Orthorhombic MgSr2PdO5 from first principles

This crystal was built from BaSr2PdO5 (Immm; itself a constructed crystal) by replacing Ba by Mg.

The geometry is from r2SCAN (VASP, 520 eV cutoff) under symmetry constraints. Single-point runs followed with the hybrid HSE06 (VASP). Values from PBEsol (VASP) and the machine-learned potential PET-MAD-S 1.6 follow a separate relaxation.

Computing times, on virtual CPUs of a shared Intel Xeon server
Method | k-points | One run
r2SCAN (VASP) | 8×8×8 | not given
PBEsol (VASP) | 8×8×8 | not given
HSE06 (VASP) | 5×5×5 | not given
PET-MAD-S 1.6 | n/a | under 1 s on 1 CPU
PBEsol+DMFT (w2dynamics) | 10×10×10 | 16 min on 8 CPUs
One run is the wall time to compute the 9-atom cell from scratch, at fixed geometry with those k-points, plus any analysis of its bands, orbitals and charges, which differs between methods. DMFT's k-points and times are for primitive cells, which can have fewer atoms, and one run covers its bands and all the iterations of its loop.

The crystal is orthorhombic (Immm). Its primitive cell in POSCAR format:
MgSr2PdO5
1.0
-3.8105 0 0
0 5.7029 0
1.9052 -2.8514 -5.8336
O Sr Pd Mg
5 2 1 1
Direct
0 0.5 0
0.6202 0.8739 0.2404
0.3798 0.1261 0.7596
0.6202 0.3665 0.2404
0.3798 0.6335 0.7596
0.2089 0.7089 0.4179
0.7911 0.2911 0.5821
0.5 0.5 0
0 0 0

Sr has 7 O at 2.44 to 2.61 Å; Pd has 6 O at 1.91 to 2.01 Å.

Property | Method and value
Band gap (eV) | r2SCAN gives 0.15, HSE06 gives 1.47, PBEsol gives 0.00
Formation energy (eV/atom) | r2SCAN gives −1.842, PBEsol gives −1.743
Volume per atom (Å³) | r2SCAN gives 14.09, PBEsol gives 13.87, PET-MAD-S 1.6 gives 14.05

Dynamical mean-field theory (PBEsol+DMFT in w2dynamics; U = 5.2 eV and J = 0.7 eV on Pd d; a static U of 8 eV on O p) describes the paramagnet at 600 K. Such results depend on U and J, and a gap is typically 0.6 eV off. The paramagnet is an insulator, whose states are 43% Pd d just below the gap and 71% just above. It has a gap of about 1.4 eV and no large unscreened d moment.

At 0 K, PET-MAD-S 1.6 finds it unstable, with imaginary vibration at the zone centre (down to 391i cm⁻¹).